Relaxed structures from a DFT study of an N vacancy near the interface of pseudomorphic Al0.25Ga0.75N on GaN(0001)

They can include metastable forms and reference structures, such as a clean host or a free molecule. Learned potentials proposed many of the starting structures, and made any amorphous part.

A periodic cell (Al20Ga140N159, charge -4, net moment 1 μB), relaxed in r2SCAN:
319
Lattice="12.7344 0 0 0 11.0283 0 0 0 25.7721" pbc="T T T"
N -0.001 1.823 0.714
N 3.167 1.827 0.684
N 6.366 1.821 0.716
N 9.565 1.827 0.685
N 1.587 4.579 0.705
N 4.781 4.568 0.683
N 7.95 4.568 0.682
N 11.144 4.579 0.705
N -0.001 7.336 0.661
N 3.182 7.331 0.706
N 6.366 7.327 0.66
N 9.55 7.331 0.706
N 1.593 10.089 0.715
N 4.773 10.072 0.735
N 7.959 10.072 0.736
N 11.139 10.089 0.715
Ga 1.593 0.905 1.339
Ga 4.768 0.902 1.316
Ga 7.964 0.902 1.316
Ga 11.139 0.905 1.339
Ga 3.186 3.658 1.325
Ga 6.366 3.651 1.332
Ga 9.546 3.658 1.325
Ga 12.733 3.66 1.341
Ga 1.585 6.418 1.328
Ga 4.781 6.406 1.317
Ga 7.951 6.406 1.317
Ga 11.147 6.418 1.328
Ga 3.181 9.165 1.35
Ga 6.366 9.154 1.344
Ga 12.733 9.168 1.333
Ga 9.551 9.165 1.35
N 1.59 0.906 3.296
N 4.771 0.905 3.285
N 7.962 0.905 3.285
N 11.142 0.906 3.296
N -0.001 3.664 3.295
N 3.184 3.665 3.286
N 6.366 3.664 3.291
N 9.549 3.665 3.286
N 1.588 6.421 3.286
N 4.776 6.418 3.28
N 7.957 6.418 3.28
N 11.145 6.421 3.286
N -0.001 9.174 3.29
N 3.179 9.174 3.302
N 6.366 9.17 3.3
N 9.554 9.174 3.302
Ga -0.001 1.826 3.93
Ga 3.185 1.827 3.924
Ga 6.366 1.823 3.916
Ga 9.548 1.827 3.924
Ga 1.592 4.584 3.925
Ga 4.775 4.583 3.923
Ga 7.957 4.583 3.923
Ga 11.14 4.584 3.925
Ga -0.001 7.34 3.93
Ga 3.184 7.335 3.925
Ga 6.366 7.334 3.927
Ga 9.548 7.335 3.925
Ga 1.589 10.096 3.93
Ga 4.774 10.098 3.924
Ga 7.958 10.098 3.923
Ga 11.143 10.096 3.93
N 3.181 1.833 5.882
N 6.365 1.831 5.877
N 9.549 1.833 5.882
N 12.732 1.833 5.885
N 1.59 4.59 5.881
N 4.773 4.589 5.88
N 7.957 4.589 5.88
N 11.141 4.59 5.881
N 3.182 7.344 5.881
N 6.365 7.343 5.883
N 9.549 7.344 5.881
N 12.732 7.346 5.884
N 1.589 10.103 5.886
N 4.773 10.103 5.881
N 7.958 10.103 5.881
N 11.142 10.103 5.886
Ga 1.59 0.914 6.521
Ga 4.774 0.914 6.517
Ga 7.957 0.914 6.517
Ga 11.141 0.914 6.521
Ga 3.182 3.671 6.519
Ga 6.365 3.669 6.518
Ga 9.549 3.671 6.519
Ga 12.733 3.671 6.522
Ga 1.59 6.427 6.521
Ga 4.773 6.426 6.521
Ga 7.958 6.426 6.521
Ga 11.14 6.428 6.521
Ga 3.182 9.184 6.521
Ga 6.365 9.185 6.517
Ga 9.549 9.184 6.521
Ga 12.733 9.185 6.525
N 1.59 0.919 8.477
N 4.775 0.92 8.473
N 7.959 0.92 8.474
N 11.143 0.919 8.477
N 0 3.677 8.479
N 3.182 3.677 8.475
N 6.367 3.677 8.476
N 9.551 3.677 8.475
N 1.591 6.434 8.477
N 4.774 6.435 8.476
N 7.96 6.435 8.476
N 11.143 6.434 8.477
N 0 9.191 8.48
N 3.183 9.191 8.479
N 6.367 9.192 8.473
N 9.551 9.191 8.479
Ga -0.001 1.838 9.118
Ga 3.183 1.839 9.111
Ga 6.366 1.838 9.113
Ga 9.55 1.839 9.111
Ga 1.591 4.598 9.116
Ga 4.773 4.597 9.113
Ga 7.96 4.597 9.113
Ga 11.141 4.598 9.116
Ga -0.001 7.354 9.117
Ga 3.182 7.353 9.116
Ga 6.366 7.355 9.11
Ga 9.551 7.353 9.116
Ga 1.59 10.112 9.118
Ga 4.776 10.111 9.114
Ga 7.957 10.111 9.114
Ga 11.143 10.112 9.118
N 3.18 1.844 11.064
N 6.365 1.843 11.069
N 9.55 1.844 11.064
N 12.732 1.843 11.075
N 1.59 4.606 11.072
N 4.769 4.606 11.069
N 7.961 4.606 11.07
N 11.14 4.606 11.072
N 3.179 7.36 11.072
N 6.365 7.364 11.062
N 9.551 7.36 11.072
N 12.732 7.361 11.071
N 1.586 10.119 11.076
N 4.775 10.118 11.071
N 7.955 10.118 11.071
N 11.143 10.119 11.076
Ga 1.591 0.929 11.717
Ga 4.771 0.928 11.71
Ga 7.959 0.928 11.71
Ga 11.139 0.929 11.717
Ga 3.178 3.681 11.707
Ga 6.365 3.685 11.694
Ga 9.552 3.681 11.707
Ga 12.732 3.684 11.705
Ga 1.588 6.443 11.716
Ga 4.775 6.447 11.707
Ga 7.955 6.447 11.707
Ga 11.142 6.443 11.716
Ga 3.182 9.2 11.705
Ga 6.365 9.199 11.714
Ga 9.548 9.2 11.705
Ga 12.732 9.197 11.718
N 6.366 3.696 13.637
N 1.622 0.951 13.676
N 4.741 0.952 13.666
N 7.991 0.952 13.665
N 11.111 0.951 13.677
N 3.176 3.65 13.662
N 9.557 3.65 13.662
N -0.001 3.688 13.652
N 1.56 6.465 13.677
N 4.805 6.476 13.662
N 7.928 6.476 13.662
N 11.173 6.465 13.677
N -0.001 9.167 13.679
N 3.183 9.208 13.651
N 6.367 9.173 13.672
N 9.55 9.208 13.652
Ga -0.001 1.852 14.3
Al 3.185 1.852 14.282
Ga 6.366 1.854 14.282
Al 9.547 1.852 14.282
Ga 1.59 4.607 14.296
Ga 4.764 4.617 14.265
Ga 7.968 4.617 14.265
Ga 11.142 4.607 14.296
Al -0.001 7.366 14.285
Ga 3.183 7.372 14.296
Al 6.366 7.372 14.277
Ga 9.549 7.372 14.296
Ga 1.592 10.124 14.3
Ga 4.775 10.128 14.3
Ga 7.957 10.129 14.3
Ga 11.14 10.124 14.3
N 3.186 1.856 16.168
N 6.365 1.908 16.22
N 9.545 1.855 16.168
N 1.556 4.595 16.248
N 4.781 4.612 16.2
N 7.95 4.611 16.2
N 11.175 4.595 16.248
N 3.18 7.415 16.248
N 6.366 7.374 16.166
N 9.551 7.415 16.248
N 12.733 7.371 16.176
N 4.746 10.118 16.248
N 7.985 10.119 16.248
N 12.733 1.89 16.253
N 1.622 10.111 16.253
N 11.109 10.111 16.253
Al 6.365 3.73 16.774
Ga 1.605 0.945 16.867
Ga 11.126 0.945 16.867
Ga 4.787 0.958 16.883
Ga 7.943 0.959 16.884
Ga 3.187 3.684 16.853
Ga 9.544 3.684 16.853
Al 12.733 3.692 16.856
Ga 1.587 6.455 16.859
Ga 4.781 6.456 16.854
Ga 7.951 6.456 16.854
Ga 11.144 6.455 16.859
Al 3.188 9.218 16.859
Ga 6.366 9.207 16.864
Al 9.542 9.218 16.86
Ga 12.733 9.203 16.862
N 6.366 3.855 18.589
N -0.001 3.689 18.742
N 3.185 9.219 18.744
N 9.545 9.22 18.744
N 1.63 0.958 18.817
N 4.766 0.977 18.813
N 7.965 0.978 18.814
N 11.102 0.958 18.816
N 3.185 3.652 18.801
N 9.547 3.653 18.801
N 1.559 6.467 18.811
N 4.797 6.495 18.801
N 7.935 6.496 18.801
N 11.173 6.468 18.811
N 6.366 9.178 18.811
N 12.733 9.166 18.816
Al 3.216 1.848 19.441
Al 9.516 1.848 19.442
Ga 12.733 1.854 19.427
Ga 1.593 4.598 19.418
Ga 4.795 4.617 19.396
Ga 7.937 4.617 19.396
Ga 11.139 4.598 19.418
Al -0.001 7.363 19.416
Ga 3.185 7.388 19.42
Al 6.366 7.379 19.412
Ga 9.546 7.389 19.419
Ga 1.602 10.126 19.423
Ga 11.13 10.126 19.423
Ga 4.781 10.16 19.433
Ga 7.95 10.162 19.434
Ga 6.365 2.076 19.588
N 3.179 1.813 21.317
N 9.557 1.814 21.317
N 7.929 4.578 21.349
N -0.001 7.345 21.302
N 6.367 7.352 21.297
N 0 1.866 21.38
N 1.56 4.567 21.372
N 4.808 4.574 21.35
N 11.174 4.568 21.372
N 3.181 7.388 21.375
N 9.552 7.392 21.375
N 1.62 10.081 21.378
N 4.738 10.08 21.378
N 7.992 10.086 21.379
N 11.112 10.081 21.378
Al 6.372 3.465 21.795
Ga 1.615 0.919 21.978
Ga 11.119 0.919 21.978
Ga 4.953 0.969 22.028
Ga 7.779 0.977 22.033
Ga 3.207 3.635 21.956
Ga 9.526 3.636 21.956
Al -0.001 3.664 21.97
Ga 1.59 6.425 21.967
Ga 4.792 6.415 21.961
Ga 7.942 6.417 21.96
Ga 11.142 6.427 21.966
Al 3.192 9.193 21.976
Ga 6.366 9.194 21.972
Al 9.539 9.197 21.976
Ga 12.733 9.176 21.974
N 6.366 3.604 23.781
N 1.616 0.917 23.94
N 11.117 0.918 23.941
N 3.178 3.609 23.925
N 9.554 3.609 23.925
N -0.001 3.659 23.866
N 1.553 6.433 23.927
N 4.812 6.424 23.924
N 7.92 6.425 23.924
N 11.178 6.433 23.927
N -0.001 9.13 23.933
N 6.366 9.122 23.939
N 3.177 9.16 23.872
N 9.554 9.16 23.872
N 4.698 0.888 24.038
N 8.034 0.887 24.041
Ga -0.001 1.823 24.529
Ga 6.366 1.787 24.505
Ga 4.801 4.542 24.479
Ga 7.931 4.542 24.478
Ga 1.593 4.571 24.519
Ga 11.139 4.572 24.519
Al -0.001 7.333 24.533
Ga 3.187 7.327 24.52
Al 6.366 7.326 24.529
Ga 9.546 7.328 24.52
Ga 1.597 10.088 24.53
Ga 4.765 10.073 24.547
Ga 7.966 10.073 24.548
Ga 11.134 10.088 24.53
Al 3.172 1.812 24.552
Al 9.56 1.813 24.553

A periodic cell (Al20Ga140N159, charge -3), relaxed in r2SCAN:
319
Lattice="12.7344 0 0 0 11.0283 0 0 0 25.7721" pbc="T T T"
N -0.001 1.823 0.706
N 3.174 1.825 0.672
N 6.365 1.827 0.715
N 9.557 1.825 0.672
N 1.589 4.578 0.704
N 4.784 4.57 0.677
N 7.948 4.57 0.677
N 11.143 4.578 0.704
N -0.001 7.336 0.66
N 3.182 7.332 0.707
N 6.366 7.33 0.66
N 9.55 7.333 0.707
N 1.593 10.091 0.711
N 4.773 10.079 0.729
N 7.959 10.079 0.729
N 11.139 10.091 0.711
Ga 1.594 0.907 1.337
Ga 4.767 0.905 1.327
Ga 7.965 0.905 1.326
Ga 11.138 0.907 1.337
Ga 3.187 3.657 1.325
Ga 6.366 3.658 1.343
Ga 9.545 3.657 1.325
Ga 12.733 3.659 1.342
Ga 1.584 6.418 1.332
Ga 4.781 6.409 1.322
Ga 7.951 6.409 1.322
Ga 11.148 6.418 1.332
Ga 6.366 9.158 1.346
Ga 12.733 9.168 1.334
Ga 3.18 9.168 1.352
Ga 9.552 9.168 1.352
N 1.592 0.908 3.292
N 4.772 0.908 3.287
N 7.961 0.908 3.287
N 11.141 0.908 3.292
N -0.001 3.665 3.294
N 3.185 3.665 3.284
N 6.366 3.667 3.294
N 9.548 3.665 3.283
N 1.588 6.423 3.287
N 4.776 6.419 3.281
N 7.957 6.419 3.281
N 11.145 6.423 3.287
N -0.001 9.176 3.289
N 3.18 9.176 3.301
N 6.366 9.172 3.298
N 9.552 9.176 3.301
Ga -0.001 1.827 3.93
Ga 3.184 1.828 3.928
Ga 6.366 1.825 3.924
Ga 9.549 1.828 3.928
Ga 1.592 4.584 3.926
Ga 4.774 4.584 3.928
Ga 7.959 4.585 3.928
Ga 11.14 4.584 3.926
Ga -0.001 7.341 3.932
Ga 3.184 7.337 3.927
Ga 6.366 7.336 3.93
Ga 9.549 7.337 3.927
Ga 1.589 10.099 3.931
Ga 4.774 10.099 3.928
Ga 7.958 10.099 3.928
Ga 11.143 10.099 3.931
N 3.181 1.834 5.883
N 6.365 1.833 5.881
N 9.549 1.834 5.883
N 12.733 1.834 5.885
N 1.59 4.591 5.882
N 4.773 4.591 5.883
N 7.958 4.591 5.883
N 11.141 4.591 5.882
N 3.182 7.346 5.883
N 6.365 7.346 5.884
N 9.549 7.346 5.883
N 12.733 7.348 5.886
N 1.589 10.105 5.886
N 4.773 10.105 5.884
N 7.958 10.105 5.884
N 11.142 10.105 5.886
Ga 1.59 0.915 6.523
Ga 4.774 0.915 6.521
Ga 7.957 0.915 6.521
Ga 11.141 0.915 6.523
Ga 3.182 3.672 6.522
Ga 6.366 3.672 6.521
Ga 9.55 3.672 6.522
Ga 12.733 3.672 6.523
Ga 1.591 6.429 6.523
Ga 4.773 6.429 6.523
Ga 7.958 6.429 6.523
Ga 11.141 6.429 6.523
Ga 3.182 9.186 6.523
Ga 6.366 9.187 6.52
Ga 9.549 9.186 6.523
Ga 12.733 9.187 6.526
N 1.59 0.921 8.479
N 4.775 0.922 8.476
N 7.959 0.922 8.476
N 11.143 0.921 8.479
N 0 3.678 8.48
N 3.182 3.679 8.477
N 6.367 3.679 8.479
N 9.551 3.679 8.477
N 1.591 6.436 8.478
N 4.774 6.436 8.478
N 7.96 6.436 8.478
N 11.143 6.436 8.478
N -0.001 9.193 8.481
N 3.182 9.193 8.48
N 6.367 9.194 8.476
N 9.551 9.193 8.481
Ga -0.001 1.84 9.119
Ga 3.182 1.841 9.113
Ga 6.366 1.84 9.115
Ga 9.551 1.841 9.114
Ga 1.591 4.599 9.117
Ga 4.773 4.599 9.115
Ga 7.96 4.599 9.115
Ga 11.142 4.599 9.117
Ga -0.001 7.356 9.117
Ga 3.181 7.355 9.117
Ga 6.366 7.357 9.112
Ga 9.551 7.355 9.117
Ga 1.59 10.114 9.12
Ga 4.776 10.113 9.116
Ga 7.957 10.113 9.116
Ga 11.143 10.114 9.12
N 3.18 1.846 11.067
N 6.365 1.845 11.072
N 9.55 1.846 11.067
N 12.732 1.845 11.077
N 1.59 4.607 11.074
N 4.769 4.607 11.072
N 7.962 4.607 11.072
N 11.14 4.607 11.074
N 3.179 7.362 11.074
N 6.365 7.365 11.065
N 9.551 7.362 11.074
N 12.732 7.363 11.072
N 1.587 10.121 11.078
N 4.775 10.121 11.073
N 7.955 10.121 11.073
N 11.144 10.121 11.078
Ga 1.591 0.931 11.718
Ga 4.771 0.93 11.711
Ga 7.96 0.931 11.711
Ga 11.139 0.931 11.719
Ga 3.179 3.682 11.709
Ga 6.365 3.687 11.696
Ga 9.552 3.682 11.709
Ga 12.732 3.685 11.706
Ga 1.588 6.444 11.715
Ga 4.774 6.448 11.706
Ga 7.956 6.449 11.706
Ga 11.143 6.444 11.715
Ga 3.182 9.203 11.705
Ga 6.365 9.202 11.714
Ga 9.549 9.203 11.705
Ga 12.732 9.199 11.718
N 6.366 3.697 13.641
N 1.622 0.954 13.681
N 4.742 0.955 13.67
N 7.99 0.955 13.67
N 11.11 0.954 13.681
N -0.001 3.689 13.655
N 3.177 3.651 13.667
N 9.556 3.651 13.667
N 1.559 6.466 13.677
N 4.804 6.476 13.663
N 7.928 6.476 13.664
N 11.174 6.466 13.677
N -0.001 9.17 13.681
N 3.183 9.211 13.654
N 6.367 9.176 13.675
N 9.55 9.211 13.654
Ga -0.001 1.852 14.303
Al 3.185 1.852 14.285
Ga 6.366 1.856 14.283
Al 9.546 1.852 14.285
Ga 1.59 4.608 14.294
Ga 4.765 4.618 14.267
Ga 7.967 4.618 14.267
Ga 11.142 4.609 14.293
Al -0.001 7.368 14.282
Ga 3.182 7.373 14.29
Al 6.366 7.373 14.271
Ga 9.551 7.374 14.29
Ga 1.591 10.127 14.299
Ga 4.775 10.132 14.299
Ga 7.957 10.133 14.299
Ga 11.141 10.127 14.299
N 3.19 1.854 16.178
N 6.365 1.912 16.226
N 9.54 1.853 16.178
N 4.783 4.612 16.208
N 7.949 4.612 16.208
N 11.174 4.594 16.25
N 3.177 7.417 16.244
N 6.366 7.376 16.161
N 9.554 7.417 16.244
N 12.733 7.372 16.175
N 12.733 1.888 16.262
N 1.557 4.594 16.25
N 1.62 10.115 16.256
N 4.745 10.124 16.254
N 7.985 10.124 16.254
N 11.111 10.115 16.256
Al 6.366 3.731 16.778
Ga 4.778 6.462 16.841
Ga 7.953 6.462 16.84
Ga 1.608 0.946 16.872
Ga 11.124 0.946 16.872
Ga 4.793 0.961 16.888
Ga 7.937 0.961 16.887
Ga 3.186 3.684 16.851
Ga 9.546 3.684 16.851
Al 12.733 3.692 16.854
Ga 1.586 6.455 16.853
Ga 11.145 6.455 16.852
Al 3.186 9.219 16.852
Ga 6.365 9.207 16.854
Al 9.545 9.219 16.852
Ga 12.733 9.204 16.859
N 6.367 3.844 18.607
N -0.001 3.686 18.742
N 3.183 9.219 18.737
N 9.548 9.221 18.737
N 1.641 0.963 18.833
N 4.789 0.98 18.835
N 7.943 0.981 18.834
N 11.091 0.963 18.833
N 3.188 3.647 18.807
N 9.545 3.647 18.807
N 1.557 6.463 18.809
N 4.795 6.499 18.792
N 7.938 6.5 18.791
N 11.174 6.464 18.808
N 6.366 9.17 18.802
N 12.733 9.167 18.816
Al 3.235 1.844 19.447
Al 9.498 1.845 19.447
Ga -0.001 1.853 19.426
Ga 1.591 4.595 19.412
Ga 4.782 4.633 19.375
Ga 7.951 4.634 19.375
Ga 11.141 4.595 19.412
Ga 3.179 7.387 19.41
Al 6.366 7.374 19.399
Ga 9.553 7.389 19.41
Al 12.733 7.36 19.413
Ga 1.602 10.123 19.419
Ga 4.781 10.143 19.418
Ga 7.949 10.145 19.418
Ga 11.13 10.124 19.419
Ga 6.367 2.085 19.584
N 3.3 1.791 21.338
N 9.432 1.792 21.338
N 4.786 4.605 21.337
N 7.951 4.61 21.336
N -0.001 7.339 21.3
N 6.367 7.327 21.286
N -0.001 1.853 21.381
N 1.563 4.546 21.369
N 11.17 4.547 21.369
N 3.165 7.377 21.367
N 9.567 7.382 21.367
N 4.728 10.009 21.359
N 8.001 10.017 21.36
N 1.623 10.082 21.375
N 11.109 10.083 21.375
Al 6.372 3.661 21.785
Ga 5.02 0.817 22.044
Ga 7.707 0.827 22.047
Ga 1.649 0.915 21.974
Ga 11.083 0.917 21.974
Ga 3.21 3.633 21.961
Ga 9.523 3.634 21.961
Al -0.001 3.653 21.972
Ga 1.583 6.411 21.967
Ga 4.775 6.438 21.962
Ga 7.959 6.44 21.962
Ga 11.148 6.413 21.966
Ga 6.365 9.147 21.965
Al 3.174 9.17 21.976
Al 9.556 9.175 21.975
Ga 12.732 9.178 21.973
N 6.367 3.608 23.744
N 1.624 0.92 23.931
N 11.108 0.92 23.931
N 3.183 3.612 23.921
N 9.55 3.612 23.921
N -0.001 3.658 23.864
N 1.554 6.431 23.924
N 4.812 6.428 23.92
N 7.921 6.428 23.921
N 11.178 6.431 23.924
N 6.366 9.12 23.932
N 12.733 9.131 23.929
N 3.179 9.161 23.87
N 9.553 9.163 23.869
N 4.718 0.897 24.008
N 8.013 0.898 24.009
Ga -0.001 1.821 24.523
Al 3.178 1.815 24.543
Ga 6.365 1.802 24.527
Al 9.553 1.815 24.543
Ga 1.591 4.571 24.523
Ga 4.797 4.551 24.483
Ga 7.936 4.551 24.483
Ga 11.141 4.571 24.523
Ga 3.183 7.328 24.527
Al 6.366 7.326 24.535
Ga 9.549 7.329 24.527
Al 12.733 7.333 24.534
Ga 1.596 10.088 24.531
Ga 11.135 10.089 24.531
Ga 4.768 10.069 24.55
Ga 7.964 10.07 24.55

A periodic cell (Al20Ga140N159, charge -2, net moment 1 μB), relaxed in r2SCAN:
319
Lattice="12.7344 0 0 0 11.0283 0 0 0 25.7721" pbc="T T T"
N 0 1.831 0.716
N 3.175 1.83 0.675
N 6.365 1.827 0.716
N 9.559 1.831 0.679
N 1.589 4.585 0.709
N 4.78 4.578 0.695
N 7.953 4.578 0.695
N 11.145 4.585 0.709
N 0 7.342 0.665
N 3.184 7.34 0.708
N 6.366 7.337 0.662
N 9.55 7.341 0.708
N 1.593 10.096 0.715
N 4.772 10.088 0.722
N 7.959 10.088 0.725
N 11.14 10.097 0.716
Ga 1.595 0.911 1.338
Ga 4.768 0.909 1.327
Ga 7.964 0.909 1.327
Ga 11.139 0.912 1.34
Ga -0.001 3.667 1.345
Ga 3.185 3.662 1.33
Ga 6.366 3.66 1.34
Ga 9.549 3.663 1.331
Ga 1.586 6.425 1.332
Ga 4.781 6.418 1.325
Ga 7.952 6.419 1.325
Ga 11.147 6.426 1.332
Ga -0.001 9.174 1.335
Ga 3.183 9.175 1.348
Ga 6.366 9.167 1.339
Ga 9.55 9.176 1.349
N 1.592 0.911 3.295
N 4.771 0.911 3.29
N 7.961 0.911 3.29
N 11.141 0.911 3.296
N -0.001 3.669 3.299
N 3.183 3.668 3.289
N 6.366 3.668 3.296
N 9.55 3.668 3.29
N 1.589 6.426 3.29
N 4.776 6.424 3.286
N 7.956 6.424 3.285
N 11.144 6.427 3.29
N -0.001 9.18 3.293
N 3.181 9.18 3.301
N 6.366 9.177 3.296
N 9.552 9.18 3.302
Ga -0.001 1.83 3.93
Ga 3.184 1.831 3.929
Ga 6.366 1.828 3.923
Ga 9.549 1.831 3.929
Ga 1.592 4.588 3.927
Ga 4.775 4.587 3.926
Ga 7.958 4.588 3.926
Ga 11.14 4.588 3.928
Ga -0.001 7.344 3.932
Ga 3.184 7.341 3.927
Ga 6.366 7.341 3.929
Ga 9.549 7.342 3.927
Ga 1.59 10.101 3.93
Ga 4.775 10.102 3.927
Ga 7.957 10.102 3.926
Ga 11.143 10.101 3.931
N 3.182 1.834 5.885
N 6.365 1.833 5.882
N 9.549 1.835 5.885
N 12.733 1.834 5.886
N 1.591 4.591 5.884
N 4.774 4.591 5.883
N 7.958 4.591 5.883
N 11.141 4.592 5.884
N 3.182 7.347 5.884
N 6.366 7.346 5.885
N 9.549 7.347 5.884
N 12.733 7.348 5.886
N 1.59 10.105 5.886
N 4.774 10.105 5.884
N 7.957 10.105 5.884
N 11.142 10.105 5.887
Ga 1.59 0.915 6.522
Ga 4.774 0.915 6.52
Ga 7.957 0.915 6.52
Ga 11.141 0.915 6.522
Ga 3.182 3.673 6.521
Ga 6.366 3.672 6.52
Ga 9.549 3.673 6.521
Ga 12.733 3.673 6.522
Ga 1.591 6.429 6.522
Ga 4.774 6.429 6.521
Ga 7.958 6.429 6.522
Ga 11.14 6.429 6.522
Ga 3.182 9.186 6.521
Ga 6.366 9.186 6.52
Ga 9.549 9.186 6.521
Ga 12.733 9.187 6.524
N 1.59 0.919 8.477
N 4.774 0.919 8.476
N 7.958 0.919 8.476
N 11.142 0.919 8.477
N 3.182 3.676 8.476
N 6.366 3.676 8.478
N 9.55 3.676 8.476
N 12.733 3.676 8.48
N 1.59 6.433 8.477
N 4.774 6.433 8.476
N 7.958 6.433 8.477
N 11.141 6.433 8.477
N 3.182 9.19 8.479
N 6.366 9.191 8.475
N 9.55 9.19 8.479
N 12.733 9.19 8.479
Ga 3.182 1.838 9.112
Ga 6.366 1.837 9.114
Ga 9.549 1.838 9.112
Ga 12.733 1.837 9.116
Ga 1.591 4.596 9.116
Ga 4.773 4.596 9.114
Ga 7.959 4.596 9.115
Ga 11.14 4.596 9.116
Ga 3.182 7.351 9.116
Ga 6.366 7.353 9.112
Ga 9.55 7.352 9.116
Ga 12.733 7.352 9.115
Ga 1.589 10.11 9.117
Ga 4.775 10.11 9.114
Ga 7.956 10.11 9.114
Ga 11.142 10.11 9.117
N 3.181 1.842 11.065
N 6.365 1.839 11.07
N 9.549 1.842 11.065
N 12.732 1.84 11.073
N 1.591 4.601 11.071
N 4.77 4.602 11.07
N 7.96 4.602 11.071
N 11.139 4.601 11.072
N 3.18 7.354 11.072
N 6.365 7.358 11.065
N 9.55 7.355 11.072
N 12.732 7.356 11.068
N 1.587 10.115 11.073
N 4.775 10.114 11.071
N 7.954 10.115 11.07
N 11.143 10.115 11.073
Ga 1.591 0.924 11.713
Ga 4.771 0.924 11.71
Ga 7.959 0.924 11.71
Ga 11.138 0.924 11.714
Ga 3.18 3.678 11.709
Ga 6.365 3.681 11.697
Ga 9.55 3.678 11.71
Ga 12.732 3.681 11.701
Ga 1.588 6.439 11.713
Ga 4.775 6.441 11.709
Ga 7.955 6.441 11.71
Ga 11.142 6.439 11.713
Ga 3.182 9.195 11.702
Ga 6.365 9.194 11.713
Ga 9.548 9.196 11.703
Ga 12.732 9.193 11.714
N 6.365 3.686 13.642
N 12.732 3.683 13.648
N 3.182 9.199 13.648
N 9.548 9.2 13.649
N 1.621 0.944 13.672
N 4.741 0.945 13.667
N 7.989 0.945 13.667
N 11.109 0.945 13.673
N 3.179 3.647 13.666
N 9.552 3.646 13.667
N 1.559 6.459 13.673
N 4.805 6.464 13.667
N 7.926 6.464 13.668
N 11.171 6.46 13.673
N 6.366 9.164 13.671
N 12.732 9.162 13.674
Al 3.182 1.846 14.277
Ga 6.365 1.847 14.284
Al 9.546 1.845 14.279
Ga 12.732 1.846 14.292
Ga 1.589 4.602 14.291
Ga 4.77 4.606 14.279
Ga 7.961 4.606 14.279
Ga 11.141 4.603 14.291
Ga 3.182 7.363 14.292
Al 6.365 7.363 14.277
Ga 9.549 7.364 14.293
Al 12.732 7.36 14.28
Ga 1.591 10.117 14.292
Ga 4.774 10.119 14.293
Ga 7.956 10.121 14.295
Ga 11.139 10.117 14.293
N 3.182 1.848 16.166
N 9.544 1.848 16.169
N 6.363 1.891 16.229
N 12.732 1.884 16.246
N 1.557 4.587 16.245
N 4.795 4.594 16.226
N 7.935 4.595 16.225
N 11.173 4.589 16.245
N 3.181 7.402 16.246
N 6.365 7.365 16.169
N 9.549 7.405 16.247
N 12.732 7.363 16.172
N 1.621 10.101 16.246
N 4.744 10.105 16.245
N 7.985 10.109 16.248
N 11.108 10.101 16.247
Ga 3.184 3.678 16.85
Al 6.365 3.698 16.814
Ga 9.547 3.679 16.85
Al 12.732 3.685 16.85
Ga 1.599 0.934 16.855
Ga 4.776 0.941 16.864
Ga 7.948 0.945 16.871
Ga 11.13 0.934 16.855
Ga 1.585 6.447 16.854
Ga 4.78 6.447 16.853
Ga 7.95 6.449 16.851
Ga 11.145 6.449 16.854
Al 3.185 9.205 16.852
Ga 6.365 9.198 16.859
Al 9.543 9.208 16.855
Ga 12.732 9.194 16.855
N 12.733 3.685 18.738
N 6.368 3.755 18.67
N 3.183 9.204 18.74
N 9.542 9.212 18.744
N 1.622 0.947 18.806
N 11.106 0.948 18.805
N 4.748 0.958 18.805
N 7.971 0.969 18.817
N 3.183 3.647 18.802
N 9.551 3.65 18.8
N 1.558 6.461 18.808
N 4.804 6.471 18.806
N 7.929 6.475 18.803
N 11.172 6.465 18.808
N 6.366 9.169 18.811
N 12.731 9.161 18.809
Al 3.191 1.843 19.421
Al 9.54 1.848 19.423
Ga 12.732 1.851 19.419
Ga 1.589 4.596 19.414
Ga 4.789 4.601 19.404
Ga 7.949 4.606 19.4
Ga 11.144 4.599 19.415
Ga 3.185 7.372 19.416
Al 6.367 7.37 19.412
Ga 9.546 7.38 19.416
Al 12.733 7.36 19.413
Ga 1.598 10.116 19.416
Ga 4.772 10.136 19.423
Ga 7.952 10.146 19.431
Ga 11.132 10.119 19.417
Ga 6.354 1.953 19.536
N 3.148 1.829 21.3
N 9.597 1.837 21.299
N 0.001 7.35 21.299
N 6.368 7.361 21.299
N 0.003 1.874 21.373
N 4.832 4.545 21.359
N 1.564 4.575 21.37
N 7.932 4.574 21.354
N 11.179 4.583 21.37
N 3.191 7.382 21.372
N 9.544 7.405 21.372
N 1.621 10.081 21.373
N 4.736 10.096 21.374
N 7.98 10.138 21.384
N 11.111 10.087 21.373
Al 6.403 3.524 21.891
Ga 1.597 0.916 21.978
Ga 11.141 0.92 21.978
Ga 4.839 0.983 21.971
Ga 7.888 1.042 21.997
Ga 3.196 3.648 21.962
Al 0.002 3.673 21.971
Ga 9.549 3.655 21.962
Ga 1.589 6.432 21.97
Ga 4.799 6.413 21.965
Ga 7.945 6.429 21.965
Ga 11.143 6.441 21.969
Al 3.19 9.191 21.975
Ga 6.365 9.206 21.974
Al 9.534 9.214 21.975
Ga 12.731 9.178 21.974
N 6.368 3.628 23.82
N 1.619 0.925 23.937
N 11.114 0.927 23.938
N 3.18 3.62 23.925
N 9.556 3.621 23.926
N 0 3.667 23.866
N 1.555 6.442 23.928
N 4.813 6.432 23.923
N 7.922 6.434 23.924
N 11.177 6.445 23.927
N 6.366 9.134 23.934
N 12.733 9.139 23.932
N 3.18 9.171 23.868
N 9.551 9.175 23.868
N 4.716 0.91 23.979
N 8.018 0.911 23.994
Ga 0 1.832 24.533
Al 3.177 1.822 24.546
Ga 6.366 1.805 24.52
Ga 1.591 4.581 24.524
Ga 4.791 4.561 24.501
Ga 7.946 4.562 24.502
Ga 11.144 4.583 24.525
Al -0.001 7.342 24.537
Ga 3.187 7.338 24.524
Al 6.367 7.337 24.532
Ga 9.547 7.342 24.524
Ga 1.596 10.094 24.532
Ga 4.767 10.089 24.535
Ga 7.964 10.09 24.538
Ga 11.136 10.096 24.532
Al 9.559 1.825 24.55
